Relaxed surfaces of Mn3C2 (R-3c)

Miller indices refer to the conventional cell with roughly a = 5.0 Å, c = 13.3 Å. A slab's termination, or an adsorbate's site, needn't be the most stable one. Unless it was free, the lattice is the bulk crystal's, which may come from another functional.

A (11-23) slab (20 C and 30 Mn atoms, net moment 73.1 μB), relaxed in r2SCAN:
50
Lattice="5.2841 0 0 2.353 8.3106 0 0 0 24.9831" pbc="T T F"
C 6.499 5.743 7.374
C 1.972 2.493 7.903
Mn 2.954 0.721 7.973
Mn 3.759 3.331 8.03
Mn 4.742 6.254 7.959
C 3.685 7.936 8.038
Mn 0.494 1.366 8.382
Mn 6.433 4.168 8.375
Mn 2.08 6.978 8.369
C 4.618 4.683 9.12
C 4.123 1.808 9.255
Mn 2.327 2.338 10.085
Mn 3.062 5.19 10.156
Mn 3.828 7.838 10.175
C 2.007 6.917 10.272
C 1.474 4.069 10.39
Mn 4.952 3.167 10.465
Mn 5.712 5.797 10.47
Mn 4.107 0.342 10.563
C 2.308 0.861 11.33
C 4.139 6.319 11.49
Mn 0.72 1.365 12.333
Mn 1.468 3.995 12.34
Mn 2.336 6.825 12.264
C 4.936 3.086 12.401
C 4.436 0.245 12.582
Mn 4.972 7.647 12.643
Mn 3.367 1.967 12.65
Mn 4.104 4.817 12.719
C 2.302 5.322 13.493
C 1.779 2.47 13.653
Mn 5.264 2.989 14.421
Mn 4.419 0.165 14.518
Mn 6.012 5.845 14.513
C 4.966 7.573 14.593
C 4.433 4.724 14.711
Mn 2.612 3.803 14.808
Mn 3.378 6.452 14.827
Mn 1.761 0.993 14.898
C 5.249 1.523 15.728
C 7.106 6.959 15.863
Mn 3.593 1.965 16.601
Mn 4.361 4.664 16.614
Mn 5.291 7.473 16.608
C 2.756 3.705 16.945
Mn 0.328 0 16.953
Mn 1.133 2.61 17.01
Mn 1.699 5.388 17.024
C 2.115 0.839 17.08
C 5.226 5.899 17.609

A (11-26) slab (28 C and 42 Mn atoms, net moment 102.4 μB), relaxed in r2SCAN:
70
Lattice="7.2656 0 0 -3.4226 7.9302 0 0 0 24.821" pbc="T T F"
C 1.476 3.805 7.142
Mn -1.299 7.278 7.154
Mn 0.949 1.968 7.329
C 5.027 3.883 7.321
Mn -0.364 4.471 7.276
C 2.78 1.227 7.367
C 6.49 1.189 7.602
Mn 3.315 3.105 7.659
Mn 4.597 0.569 7.766
Mn 2.147 5.551 7.771
Mn 5.858 2.626 8.751
Mn 4.743 5.132 8.774
Mn 3.526 7.771 8.837
C -1.986 6.998 8.99
C 1.678 7.013 8.953
C 2.986 4.415 9.22
C -0.624 4.417 9.254
Mn 2.257 0.907 9.393
Mn 1.168 3.608 9.356
Mn -0.096 6.313 9.372
Mn 4.787 0.43 10.442
Mn 3.541 3.088 10.543
Mn 2.448 5.84 10.458
C 5.303 2.28 10.621
C 1.674 2.294 10.653
C -0.402 7.672 10.866
C 3.208 7.661 10.869
Mn -2.275 6.871 10.981
Mn -0.104 1.595 11.055
Mn -1.201 4.106 11.061
Mn 2.441 1.129 12.11
Mn 1.357 3.647 12.135
Mn 0.111 6.33 12.18
C -1.742 5.516 12.281
C 1.874 5.517 12.277
C -0.419 2.959 12.54
C 3.23 2.958 12.544
Mn 4.994 2.144 12.641
Mn 3.748 4.828 12.686
Mn 2.663 7.346 12.711
Mn 0.114 1.604 13.84
Mn -0.96 4.368 13.76
Mn -2.057 6.879 13.766
C 1.897 0.813 13.952
C 5.506 0.803 13.955
C -0.198 6.194 14.2
C 3.43 6.18 14.168
Mn 1.563 5.386 14.278
Mn 3.74 0.115 14.379
Mn 2.657 2.635 14.363
Mn 5.201 2.162 15.449
Mn 2.847 7.568 15.428
Mn 3.936 4.867 15.465
C -1.537 4.058 15.567
C 2.118 4.06 15.601
C -0.175 1.476 15.831
C 3.426 1.462 15.868
Mn 1.579 0.703 15.984
Mn 0.361 3.342 16.047
Mn -0.754 5.849 16.07
Mn 2.958 2.924 17.05
Mn 0.507 7.906 17.055
Mn 1.789 5.369 17.162
C -1.386 7.286 17.219
Mn 5.468 4.004 17.545
C 0.077 4.592 17.5
Mn 4.155 6.506 17.492
C 2.324 7.247 17.454
Mn 6.404 1.196 17.667
C 3.628 4.67 17.679

A (10-14) slab (16 C and 24 Mn atoms, net moment 58.7 μB), relaxed in r2SCAN:
40
Lattice="4.9867 0 0 0 7.2656 0 0 0 24.8148" pbc="T T F"
Mn 3.423 1.92 7.221
C 0.069 1.245 7.972
C 4.896 4.899 8.138
Mn 0.691 3.153 8.154
Mn 4.226 6.732 8.153
C 2.473 2.641 8.722
C 2.475 6.24 8.754
Mn 1.722 0.732 8.875
Mn 3.261 4.404 8.933
Mn 0.942 5.461 9.716
Mn 4.075 1.822 9.799
Mn 1.699 2.909 10.609
Mn 3.292 6.543 10.649
C 2.496 1.057 10.774
C 2.492 4.686 10.786
C 0.007 2.383 11.411
C 0.009 6.01 11.389
Mn 0.788 0.515 11.548
Mn 4.202 4.155 11.564
Mn 3.411 1.607 12.412
Mn 1.575 5.238 12.403
Mn 0.785 2.69 13.251
Mn 4.199 6.33 13.266
C 4.978 0.835 13.426
C 4.98 4.462 13.404
C 2.494 2.159 14.029
C 2.49 5.788 14.041
Mn 1.694 0.302 14.166
Mn 3.287 3.937 14.206
Mn 0.912 5.023 15.016
Mn 4.045 1.384 15.099
Mn 1.726 2.441 15.882
Mn 3.264 6.114 15.939
C 2.512 0.605 16.061
C 2.514 4.204 16.093
Mn 0.761 0.114 16.662
C 0.091 1.946 16.676
Mn 4.295 3.692 16.661
C 4.918 5.601 16.842
Mn 1.564 4.925 17.593

A (11-20) slab (20 C and 30 Mn atoms, net moment 75.1 μB), relaxed in r2SCAN:
50
Lattice="5.2841 0 0 0.5781 7.2426 0 0 0 26.0726" pbc="T T F"
Mn 3.076 5.432 7.261
Mn 0.824 0.671 7.392
Mn 4.749 2.95 7.392
C 4.286 1.1 7.966
C 1.287 2.521 7.966
C 4.714 4.77 8.031
C 1.437 6.094 8.031
Mn 1.177 4.266 8.842
Mn 4.975 6.598 8.842
Mn 2.787 1.811 8.946
Mn 0.145 1.811 9.702
Mn 3.833 4.284 9.751
Mn 2.318 6.58 9.751
C 2.019 4.733 10.541
C 4.132 6.131 10.541
C 1.722 1.118 10.551
C 3.851 2.503 10.551
Mn 3.527 0.657 11.336
Mn 2.047 2.964 11.336
Mn 0.434 5.432 11.442
Mn 3.076 5.432 12.129
Mn 0.892 0.661 12.25
Mn 4.681 2.96 12.25
C 4.365 1.119 13.039
C 1.208 2.502 13.039
C 4.654 4.74 13.034
C 1.497 6.124 13.034
Mn 1.181 4.282 13.823
Mn 4.97 6.582 13.823
Mn 2.787 1.811 13.943
Mn 0.145 1.811 14.631
Mn 3.816 4.278 14.736
Mn 2.336 6.586 14.736
C 1.73 1.111 15.532
C 3.843 2.51 15.532
C 2.011 4.739 15.521
C 4.14 6.125 15.521
Mn 3.544 0.663 16.322
Mn 2.029 2.958 16.322
Mn 0.434 5.432 16.371
Mn 3.076 5.432 17.127
Mn 0.888 0.645 17.231
Mn 4.686 2.977 17.231
C 4.425 1.149 18.042
C 1.148 2.472 18.042
C 4.575 4.721 18.107
C 1.576 6.143 18.107
Mn 1.113 4.292 18.681
Mn 5.038 6.572 18.681
Mn 2.787 1.811 18.812

A (0001) slab (12 C and 18 Mn atoms, net moment 43.7 μB), relaxed in r2SCAN:
30
Lattice="4.9867 0 0 -2.4934 4.3186 0 0 0 27.2432" pbc="T T F"
C 0 0 7.246
Mn 3.375 0.044 8.147
Mn 0.843 1.374 8.147
Mn 3.261 2.901 8.147
C 0 2.879 9.018
C 2.493 1.44 9.257
Mn -0.804 1.512 10.296
Mn 1.586 2.867 10.296
Mn -0.782 4.259 10.296
C 0 0 11.245
C 0 2.879 11.562
Mn 0.784 1.37 12.518
Mn -1.699 2.954 12.518
Mn 0.915 4.313 12.518
C 2.493 1.44 13.448
C 0 0 13.795
Mn 1.709 0.07 14.725
Mn 4.072 1.445 14.725
Mn 1.699 2.804 14.725
C 0 2.879 15.681
C 2.493 1.44 15.998
Mn 0.782 1.499 16.947
Mn -1.586 2.891 16.947
Mn 0.804 4.247 16.947
C 0 0 17.987
C 0 2.879 18.225
Mn 1.65 0.066 19.096
Mn 4.105 1.396 19.096
Mn 1.726 2.857 19.096
C 2.493 1.44 19.997

A (10-17) slab (24 C and 36 Mn atoms, net moment 88.3 μB), relaxed in r2SCAN with the first 25 atoms held:
60
Lattice="4.9867 0 0 -2.4934 11.0079 0 0 0 25.2835" pbc="T T F"
Mn -1.584 9.244 10.617
C 2.493 1.251 10.912
Mn -0.792 4.461 10.934
C 0 2.702 11.19
Mn 0.792 10.5 11.169
Mn 1.584 5.717 11.486
Mn 0.792 0.934 11.803
C 0 8.732 11.782
Mn -0.792 6.973 12.038
C 2.493 10.182 12.059
Mn 3.403 2.19 12.355
C 0 5.205 12.651
Mn 1.701 8.415 12.672
Mn 0.792 3.445 12.907
C 2.493 6.655 12.928
Mn -0.91 9.67 13.224
C 0 1.677 13.52
Mn 3.285 4.887 13.541
C 2.493 3.128 13.798
Mn 1.701 10.926 13.776
Mn 0.91 6.143 14.093
Mn 1.701 1.36 14.41
C 2.493 9.158 14.389
Mn 3.285 7.399 14.645
C 0 10.608 14.667
Mn 3.416 1.19 7.202
C 0.049 4.234 7.537
Mn 0.739 2.553 7.809
Mn -0.907 8.817 8.037
C 0.068 0.717 8.099
Mn 3.416 3.917 8.391
C 2.473 2.242 8.537
Mn 1.697 10.087 8.68
Mn 0.828 5.233 8.903
C 2.419 8.297 8.953
Mn 1.695 0.483 9.159
Mn 3.29 6.638 9.529
C 0 9.763 9.484
Mn 4.085 1.737 9.77
C 2.498 4.843 9.905
Mn 0.789 7.989 10.007
Mn 1.705 3.02 10.289
C 0.02 6.253 10.35
Mn 4.026 2.607 15.013
C 2.493 5.585 15.296
Mn 0.781 8.841 15.25
Mn 1.716 3.814 15.539
C -0.001 7.041 15.663
Mn -1.562 10.144 15.854
Mn -0.719 5.199 15.991
C 2.482 2.104 16.177
Mn 3.241 0.365 16.379
C 0.069 3.523 16.407
Mn 1.681 6.698 16.648
Mn 0.708 1.745 16.827
C -0.023 9.672 17.016
C 4.895 0.065 17.234
Mn -0.875 7.967 17.202
Mn 1.713 9.337 17.717
C 2.488 7.663 18.007

A (10-17) slab (24 C and 36 Mn atoms, net moment 88.4 μB), relaxed in r2SCAN:
60
Lattice="4.9867 0 0 -2.4934 11.0079 0 0 0 25.5792" pbc="T T F"
Mn 3.445 1.172 7.225
C 0.065 4.212 7.533
Mn 0.758 2.528 7.815
C 0.094 0.701 8.136
Mn 3.422 3.907 8.375
C 2.491 2.225 8.541
Mn 1.731 10.079 8.759
Mn 0.824 5.195 8.909
Mn 1.739 0.447 9.155
C 2.392 8.329 9.156
C -0.016 9.738 9.455
Mn 3.203 6.672 9.579
Mn 4.092 1.732 9.78
C 2.486 4.829 9.889
Mn 0.769 8.036 10.077
Mn 1.707 3.008 10.289
C -0.008 6.282 10.272
Mn -1.559 9.231 10.579
C 2.5 1.245 10.904
Mn -0.81 4.483 10.895
C -0.002 2.707 11.184
Mn 0.806 10.501 11.223
Mn 1.581 5.724 11.465
Mn 0.788 0.924 11.781
C 0.005 8.739 11.806
Mn -0.794 6.974 12.04
C 2.507 10.17 12.067
Mn 3.409 2.19 12.35
C -0.006 5.217 12.62
Mn 1.717 8.408 12.694
Mn 0.777 3.452 12.885
C 2.499 6.643 12.959
Mn -0.916 9.67 13.229
C -0.014 1.69 13.512
Mn 3.287 4.886 13.539
C 2.488 3.121 13.774
Mn 1.705 10.936 13.798
Mn 0.912 6.136 14.115
Mn 1.688 1.359 14.356
C 2.496 9.153 14.395
Mn 3.303 7.377 14.684
C -0.006 10.615 14.675
Mn 4.053 2.629 15
C 2.501 5.577 15.307
Mn 0.786 8.851 15.29
Mn 1.725 3.824 15.502
C 0.008 7.031 15.69
Mn -1.598 10.128 15.8
Mn -0.709 5.188 16
C 2.509 2.122 16.124
Mn 3.247 0.405 16.424
C 0.101 3.531 16.423
Mn 1.67 6.665 16.67
Mn 0.763 1.781 16.82
C 0.003 9.634 17.038
Mn -0.928 7.953 17.204
C 4.893 0.151 17.444
Mn 1.735 9.332 17.764
C 2.428 7.648 18.046
Mn -0.952 10.688 18.354
